Relaxed structures: amorphous As38S33Se29

A learned potential made each cell by melting and quenching, and DFT then relaxed it at 0 K.

A cell of the glass, with its volume free (As38S33Se29), relaxed in r2SCAN+rVV10:
100
Lattice="14.1094 0 0 0 14.1094 0 0 0 14.1094" pbc="T T T"
S 10.706 8.73 0.007
As 12.981 1.676 0.194
As 8.465 8.595 0.314
As 7.412 4.727 0.399
S 4.228 11.223 0.438
As 0.587 4.238 0.609
Se 9.749 5.401 0.837
S 8.132 10.799 0.79
As 2.251 7.154 1.258
Se 2.807 0.081 1.424
As 5.056 9.357 1.403
S 0.131 7.808 1.672
S 12.53 13.417 1.746
S 6.958 13.623 1.835
S 14.105 2.477 1.975
As 2.826 11.881 2.12
Se 9.767 2.246 2.241
S 3.379 3.456 2.229
As 13.455 5.734 2.176
S 6.875 3.77 2.362
S 8.396 8.131 2.536
S 3.324 8.669 2.643
As 9.119 14.026 2.634
As 4.981 5.007 2.685
As 7.746 10.292 2.978
As 11.637 10.288 3.144
As 5.433 14.098 3.443
As 13.818 13.232 3.459
S 4.343 12.132 3.803
Se 0.97 5.875 3.987
Se 10.556 5.482 4.204
Se 9.627 11.128 4.267
As 3.129 2.858 4.404
S 13.203 11.223 4.429
S 12.034 8.424 4.47
Se 8.583 0.756 4.881
S 1.102 3.871 4.893
Se 4.818 4.456 5.035
Se 8.593 4.468 4.984
As 9.994 7.695 5.013
S 12.818 0.397 5.167
As 6.907 13.255 5.309
As 0.69 0.7 6.194
Se 3.721 9.5 6.288
Se 1.675 12.548 6.391
S 2.638 6.561 6.727
Se 5.614 0.322 7.042
S 9.107 4.284 7.132
S 13.364 5.853 7.093
Se 10.43 7.559 7.426
Se 7.163 1.974 7.481
S 0.462 9.35 7.649
As 4.49 11.299 7.642
As 12.489 2.724 7.691
As 1.31 5.005 7.712
Se 10.48 1.307 7.818
As 8.38 6.326 7.781
S 3.641 3.049 7.903
Se 9.264 12.068 8.042
As 2.503 8.362 8.062
As 5.572 3.906 8.194
S 14.088 1.183 8.296
As 0.838 11.466 8.393
As 11.35 13.255 8.378
S 6.327 10.283 8.596
As 12.816 5.902 9.277
As 7.444 12.918 9.394
Se 2.993 11.221 9.562
S 12.251 3.672 9.705
Se 1.059 5.987 9.94
Se 5.155 6.988 9.866
Se 8.843 5.503 9.976
Se 3.665 0.589 10.141
Se 12 9.997 10.077
Se 8.189 0.952 10.336
As 5.62 9.316 10.549
Se 5.876 3.599 10.609
S 11.302 13.676 10.581
As 3.625 2.826 11.025
S 7.719 8.69 11.122
As 7.036 6.483 11.283
As 13.941 9.15 11.313
Se 7.556 11.881 11.569
As 11.251 11.688 11.69
As 10.782 7.65 12.147
Se 13.13 7.081 12.304
As 4.068 14.028 12.448
As 7.45 0.018 12.495
S 13.339 12.135 12.473
Se 0.694 1.32 12.678
S 9.909 5.597 12.724
S 4.27 2.062 13.108
S 7.832 2.882 13.285
S 13.689 10.308 13.275
S 12.879 3.884 13.435
S 2.594 8.151 13.353
As 1.787 13.488 13.434
Se 4.748 7.829 13.591
Se 9.593 13.967 13.621
As 9.949 2.249 13.972

A cell of the glass, with its volume free (As38S33Se29), relaxed in r2SCAN+rVV10:
100
Lattice="14.0985 0 0 0 14.0985 0 0 0 14.0985" pbc="T T T"
Se 5.39 4.563 0.042
Se 3.883 10.973 0.33
As 10.735 4.043 0.907
As 8.498 0.529 1.045
As 7.502 11.011 1.128
S 2.098 10.4 1.528
As 12.461 7.781 1.652
Se 4.11 7.641 1.841
S 6.539 1.372 1.9
S 11.5 9.831 1.913
As 1.961 6.513 1.996
S 13.825 4.412 2.1
Se 9.395 5.692 2.109
Se 9.052 12.54 2.208
S 13.599 12.57 2.228
As 5.225 5.549 2.258
As 13.241 2.263 2.475
S 10.94 2.436 2.497
As 1.749 12.501 2.511
Se 3.091 4.449 2.556
Se 7.517 9.409 2.934
S 11.095 6.624 3.114
As 13.266 10.489 3.121
Se 5.272 12.277 3.138
As 6.143 0.333 3.859
Se 4.022 1.46 4.009
As 6.532 10.812 4.642
S 13.737 2.435 4.701
Se 1.653 11.797 4.871
Se 11.966 11.133 5.012
As 13.216 4.634 5.124
S 7.632 2.998 5.232
Se 2.507 7.188 5.186
Se 8.419 12.247 5.272
As 13.6 12.873 5.41
S 10.217 0.815 5.497
S 11.045 4.287 5.641
S 7.13 6.351 5.665
Se 4.091 8.765 5.866
S 0.597 7.912 5.97
Se 8.953 9.199 6.121
S 4.547 4.318 6.196
As 4.496 2.042 6.323
As 9.255 6.806 6.387
As 8.353 1.35 6.667
As 11.38 2.354 6.761
As 6.753 4.41 6.78
Se 2.252 1.81 7.153
S 0.155 4.532 7.155
Se 12.045 7.527 7.456
Se 8.001 12.162 7.618
As 5.011 7.532 7.734
S 13.615 12.719 7.675
As 0.186 6.67 7.855
S 9.554 2.629 8.132
As 12.575 10.734 8.227
Se 4.682 13.212 8.2
As 8.404 9.861 8.357
S 8.936 6.564 8.659
As 2.476 14.084 8.707
Se 5.993 9.487 8.764
S 3.175 7.818 9.031
As 10.721 13.721 8.986
S 5.977 2.373 9.256
As 11.091 6.475 9.404
S 0.101 9.842 9.527
Se 12.678 0.954 9.596
Se 11.194 11.602 10.058
As 5.411 0.345 10.153
Se 3.416 4.669 10.537
Se 9.043 0.414 10.558
S 3.249 0.972 10.662
As 4.291 6.882 10.771
S 10.977 8.253 10.832
S 13.97 3.537 10.97
S 2.443 11.36 11.011
As 11.897 2.655 11.102
S 7.068 4.893 11.135
Se 7.265 11.382 11.099
As 5.385 3.39 11.234
As 0.152 11.444 11.175
As 7.923 9.182 12.017
As 12.897 7.894 12.085
As 0.546 1.569 12.228
As 8.951 12.752 12.204
S 2.97 8.02 12.29
As 4.467 9.669 12.316
As 3.042 12.845 12.641
Se 13.389 10.068 13.011
Se 12.395 1.477 13.209
As 7.536 5.289 13.328
S 6.157 8.516 13.296
S 7.31 13.786 13.394
S 1.11 13.226 13.509
Se 8.888 3.251 13.63
S 11.543 7.127 13.808
S 1.629 2.681 13.866
As 0.045 4.334 13.915
S 1.36 6.167 13.887
Se 9.235 9.856 13.893

A cell of the glass, with its volume free (As38S33Se29), relaxed in r2SCAN+rVV10:
100
Lattice="14.1041 0 0 0 14.1041 0 0 0 14.1041" pbc="T T T"
As 7.314 11.394 0.017
Se 14.051 6.936 0.123
As 6.913 7.843 0.09
S 1.618 10.259 0.217
As 3.807 13.238 0.335
Se 5.529 5.945 0.513
As 6.95 0.912 0.743
Se 12.103 1.601 0.67
As 9.096 5.12 0.761
S 11.358 5.367 0.826
Se 13.732 10.971 0.942
S 4.728 0.987 1.353
As 1.878 2.763 1.369
Se 7.87 12.986 1.723
S 2.395 7.005 2.114
S 0.219 4.108 2.157
S 5.088 9.041 2.272
Se 9.116 9.486 2.455
As 4.589 6.823 2.607
S 7.851 1.897 2.651
S 3.362 3.769 2.781
S 6.684 3.528 2.987
Se 11.747 11.922 3.028
As 3.298 10.103 3.175
As 14.085 11.237 3.299
Se 1.004 13.441 3.331
Se 4.583 12.144 3.42
As 1.72 5.22 3.462
Se 12.396 8.296 3.512
As 7.965 7.766 3.747
Se 9.51 5.959 4.12
As 10.797 9.977 4.136
Se 11.196 1.334 4.656
As 5.523 2.578 4.746
As 2.938 13.193 4.786
S 12.54 5.019 5.033
As 11.39 6.94 5.279
Se 7.326 10.702 5.318
S 3.415 9.494 5.352
S 4.656 4.511 5.606
As 10.537 13.376 5.735
S 8.119 8.663 5.829
As 1.99 11.111 6.025
S 0.696 7.192 6.154
S 7.214 2.686 6.283
As 6.774 4.945 6.301
As 14.088 1.919 6.366
S 12.549 12.494 6.396
As 10.561 2.501 6.684
Se 1.438 3.853 6.65
As 13.713 5.385 7.011
Se 6.041 13.441 7.005
As 0.332 8.959 7.537
As 6.507 11.147 7.565
Se 9.766 0.461 7.701
Se 1.18 0.318 7.807
S 12.558 2.575 7.879
S 12.25 8.731 8.078
Se 3.072 11.454 8.153
S 6.08 5.447 8.401
As 13.137 13.457 8.386
S 8.497 11.645 8.622
S 4.379 1.778 8.855
S 7.717 6.527 8.989
As 3.47 9.269 9.188
As 11.866 10.712 9.173
Se 8.995 9.607 9.282
S 14 11.523 9.254
As 5.353 13.867 9.342
As 7.131 2.576 9.55
Se 1.326 8.162 9.569
Se 9.49 3.23 9.711
S 10.572 6.681 10.241
S 7.267 0.454 10.33
S 2.837 4.416 10.36
As 8.733 5.322 10.686
S 3.573 10.689 10.938
As 4.021 2.599 11.012
S 0.306 2.191 11.409
Se 6.18 3.648 11.531
S 12.022 6.117 11.549
Se 11.852 10.171 11.529
As 9.49 9.688 11.718
Se 10.362 0.767 11.899
As 1.196 4.238 11.931
Se 6.25 8.481 11.944
Se 8.827 11.916 12.29
Se 2.798 13.837 12.308
S 13.561 13.267 12.379
Se 2.899 7.559 12.548
As 0.8 8.722 12.838
As 4.24 9.549 12.765
As 11.171 2.846 12.861
Se 5.643 12.667 12.942
As 0.764 0.798 13.136
S 8.744 6.802 13.353
S 9.038 3.275 13.55
S 2.702 3.846 13.606
As 11.742 7.188 13.606
As 11.611 13.652 13.574

A cell of the glass, with its volume free (As38S33Se29), relaxed in r2SCAN+rVV10:
100
Lattice="14.025 0 0 0 14.025 0 0 0 14.025" pbc="T T T"
As 4.069 11.507 0.079
Se 1.716 11.899 0.1
S 3.464 3.689 0.216
Se 12.655 9.349 0.311
As 1.367 2.842 0.417
S 6.992 9.693 0.406
S 6.811 4.107 0.538
Se 13.033 13.759 0.594
As 10.772 0.609 0.678
S 4.525 13.577 0.739
As 9.107 9.049 1.013
Se 6.782 13.034 1.003
Se 9.696 12.474 1.059
Se 4.453 7.078 1.178
S 0.246 6.584 1.439
As 7.534 1.217 1.496
Se 8.302 6.848 1.467
As 6.367 8.235 2.116
S 1.951 1.459 2.159
Se 4.353 10.537 2.415
As 13.293 8.372 2.461
As 2.024 10.019 2.589
As 5.859 3.936 2.719
S 11.071 1.258 2.824
S 5.771 1.712 2.863
As 12.979 0.007 3.018
S 11.353 7.311 2.965
As 3.459 6.51 3.316
Se 8.758 9.91 3.302
Se 12.05 11.818 3.48
S 7.851 4.36 3.662
As 2.178 2.751 4.007
S 2.148 8.23 4.113
Se 1.46 11.887 4.08
As 3.594 13.07 4.192
Se 13.807 3.058 4.365
As 10.676 8.942 4.402
S 5.297 6.927 4.636
As 4.625 8.997 5.358
Se 2.731 0.921 5.527
As 11.479 12.037 5.845
As 7.24 4.649 5.869
As 6.668 11.818 5.904
S 9.832 13.601 5.907
S 5.215 3.619 5.998
Se 11.417 4.815 6.011
Se 9.433 7.67 6.031
S 6.75 9.526 6.059
S 13.037 7.944 6.347
Se 4.257 12.022 6.284
As 13.744 4.357 6.409
As 11.377 1.176 6.53
As 6.284 1.633 6.5
S 12.999 13.576 6.564
S 8.243 2.787 6.72
S 2.482 6.634 6.937
As 11.297 6.855 7.318
Se 3.799 8.362 7.564
S 13.585 2.672 7.957
S 7.424 12.033 8.017
As 0.272 8.589 8.115
S 2.812 5.154 8.286
S 10.614 1.323 8.672
As 6.199 10.297 8.846
Se 6.094 1.524 8.881
As 0.519 11.81 9.082
As 11.681 3.284 9.166
S 7.779 8.702 9.182
S 12.971 10.121 9.168
As 4.57 13.715 9.315
Se 2.419 0.843 9.419
Se 8.162 5.579 9.485
S 13.888 6.797 9.484
As 5.84 6.315 10.056
As 2.023 6.429 10.059
As 11.049 12.473 10.106
Se 2.306 10.889 10.48
Se 13.336 13.194 10.647
Se 8.611 3.616 10.67
Se 5.085 4.265 11.092
Se 6.375 10.982 11.178
Se 12.501 2.586 11.31
As 3.346 1.665 11.495
S 11.095 6.025 11.539
As 7.664 8.945 11.477
S 1.555 4.809 11.555
S 4.808 13.912 11.562
Se 9.857 13.999 11.578
Se 10.692 10.67 11.693
S 6.045 7.421 12.007
As 0.858 10.449 12.343
As 9.139 5.225 12.442
As 3.529 5.32 12.647
Se 1.431 1.071 12.807
As 12.208 4.516 12.802
As 9.005 12.057 12.753
S 1.84 8.495 12.93
As 13.857 7.46 13.389
S 6.631 2.255 13.731
S 10.32 3.995 13.959

A cell of the glass, with its volume free (As38S33Se29), relaxed in r2SCAN+rVV10:
100
Lattice="14.0863 0 0 0 14.0863 0 0 0 14.0863" pbc="T T T"
As 7.206 1.202 0.214
Se 1.807 5.701 0.748
S 4.08 12.799 0.773
As 3.017 0.673 1.07
S 5.122 4.324 1.128
Se 12.951 8.377 1.433
Se 8.416 5.854 1.506
As 1.224 9.018 1.522
S 10.867 11.343 1.504
Se 0.759 11.376 1.713
S 10.707 3.027 1.998
Se 3.106 4.169 1.975
Se 5.328 7.743 1.959
As 12.484 4.503 2.117
S 7.766 2.023 2.264
As 6.295 5.664 2.651
Se 12.752 14.04 2.733
As 12.183 10.124 2.943
As 10.502 13.103 2.877
As 9.445 4.504 3.225
Se 2.203 0.24 3.309
S 13.941 3.186 3.3
As 2.406 11.921 3.438
As 6.201 1.078 3.65
As 5.771 9.458 3.75
S 11.362 5.617 3.755
Se 10.497 8.696 4.033
S 7.541 13.433 4.141
As 12.467 1.773 4.271
Se 1.97 6.039 4.573
S 4.13 5.908 4.852
S 3.838 9.469 4.921
S 10.967 12.146 4.933
Se 0.423 9.325 5.07
Se 9.431 10.593 5.116
As 0.59 11.797 5.192
S 6.677 2.54 5.316
S 6.827 8.305 5.388
As 8.939 2.395 5.493
As 6.283 12.092 5.59
Se 3.339 2.564 5.81
Se 0.1 0.985 5.865
S 4.636 13.412 6.13
As 4.844 8.254 6.617
As 1.258 3.346 6.699
As 4.392 4.529 6.678
As 1.719 7.173 6.678
S 9.052 4.227 6.838
As 12.813 8.96 6.81
Se 13.462 6.639 6.913
S 1.744 12.043 7.104
Se 9.545 0.936 7.379
S 12.301 3.408 7.549
Se 7.587 12.401 7.626
S 2.546 5.216 7.881
As 13.131 1.387 8.082
Se 4.585 10.112 8.153
As 13.847 11.777 8.207
S 5.702 1.616 8.371
As 10.168 3.018 8.423
Se 6.783 7.42 8.65
As 5.643 13.437 8.634
S 13.966 9.537 8.68
Se 1.226 2.096 8.781
As 6.907 5.105 9.372
Se 10.97 12.501 9.794
As 7.28 1.965 9.937
As 5.568 9.109 10.112
S 0.564 12.591 10.119
S 8.926 5.209 10.45
S 3.602 8.221 10.777
Se 7.185 13.822 10.763
As 8.896 7.43 10.889
As 10.854 10.246 10.874
As 12.216 4.845 11.139
Se 5.309 5.042 11.149
S 12.69 2.603 11.202
As 12.721 12.894 11.374
Se 3.675 0.166 11.534
As 1.518 1.25 11.834
As 5.798 2.764 11.77
S 0.083 5.745 11.86
Se 8.775 10.84 11.983
S 4.948 11.261 12.05
S 10.095 0.999 12.313
S 12.476 10.848 12.334
S 2.469 3.229 12.463
S 7.334 7.448 12.519
Se 10.658 7.821 12.655
As 3.061 12.323 12.843
As 3.83 8.025 13.031
S 7.61 3.056 13.144
Se 10.958 4.582 13.202
Se 1.604 8.994 13.204
As 11.727 2.276 13.265
As 0.63 4.153 13.368
S 5.182 9.878 13.523
As 8.691 8.987 13.56
S 9.248 0.093 13.903
Se 0.881 0.332 13.984

A cell of the glass, with its volume free (As38S33Se29), relaxed in r2SCAN+rVV10:
100
Lattice="14.0018 0 0 0 14.0018 0 0 0 14.0018" pbc="T T T"
As 11.107 5.429 0.372
S 5.387 9.532 0.354
S 12.477 13.036 0.45
S 5.003 6.027 0.485
Se 13.483 5.205 0.648
As 7.145 6.734 0.631
As 9.015 12.475 0.889
As 8.34 3.317 1.521
S 6.858 8.837 1.554
Se 1.448 10.723 1.641
Se 10.757 3.465 1.752
S 10.521 7.164 1.774
As 6.362 0.323 2.063
S 1.41 1.528 2.075
S 2.542 4.828 2.074
As 3.082 0.068 2.453
As 4.733 5.065 2.503
Se 10.334 11.869 2.789
S 6.307 12.346 2.914
S 0.169 7.613 3.018
Se 3.036 9.743 3.031
Se 8.31 1.49 3.08
As 12.499 9.196 3.062
As 0.246 12.236 3.149
Se 4.679 1.483 3.49
As 2 3.175 3.552
S 4.696 7.023 3.823
Se 13.811 4.2 3.913
As 10.803 6.398 3.88
S 8.555 6.187 4.199
Se 2.187 12.887 4.502
As 1.536 8.5 4.554
S 13.435 10.677 4.573
As 8.902 12.633 4.611
S 11.177 8.482 4.767
S 3.037 6.701 4.925
As 6.005 10.747 5.172
Se 10.794 2.96 5.32
Se 0.468 0.838 5.42
S 8.243 10.705 5.614
As 13.108 2.964 5.824
S 10.863 12.917 5.778
Se 5.718 3.939 6.134
S 5.322 12.591 6.31
Se 8.524 5.884 6.428
As 3.316 3.839 6.486
As 6.163 6.249 6.764
S 3.582 1.687 7.107
Se 0.329 6.522 7.079
As 0.625 11.826 7.146
S 8.288 0.713 7.203
Se 5.419 9.336 7.177
As 9.753 2.481 7.562
As 1.46 1.183 7.65
As 9.98 13.328 7.824
As 13.734 4.377 7.959
S 1.594 9.965 8.014
As 2.557 6.82 8.113
Se 11.43 4.8 8.299
As 5.089 11.445 8.273
S 2.106 13.137 8.287
S 11.345 1.125 8.406
S 12.831 11.601 8.518
S 2.983 4.631 8.615
Se 6.344 6.134 9.193
Se 7.343 11.526 9.208
As 5.778 3.789 9.518
As 13.891 9.872 9.54
S 5.116 0.31 9.774
S 7.776 2.915 10.226
S 1.688 7.395 10.161
Se 10.253 9.821 10.375
As 7.179 13.574 10.489
As 11.635 7.872 10.636
As 11.687 4.874 10.734
S 9.985 6.315 10.969
Se 4.277 9.51 11.188
Se 0.244 13.163 11.181
As 2.098 1.89 11.476
Se 0.944 10.923 11.47
As 4.101 13.159 11.471
Se 10.286 13.165 11.503
As 3.404 7.323 11.688
Se 10.726 2.965 11.801
Se 5.122 3.763 11.844
Se 2.843 4.124 12.146
As 8.495 3.811 12.178
As 6.435 9.535 12.332
As 11.077 11.042 12.305
S 7.195 7.335 12.484
Se 6.201 12.783 12.614
Se 13.994 2.007 12.706
As 0.137 6.497 12.669
S 3.449 0.8 12.923
Se 12.411 8.192 12.905
S 1.913 7.697 13.427
As 0.385 13.752 13.489
S 7.953 2.102 13.591
As 10.622 0.104 13.698
S 9.383 10.555 13.738
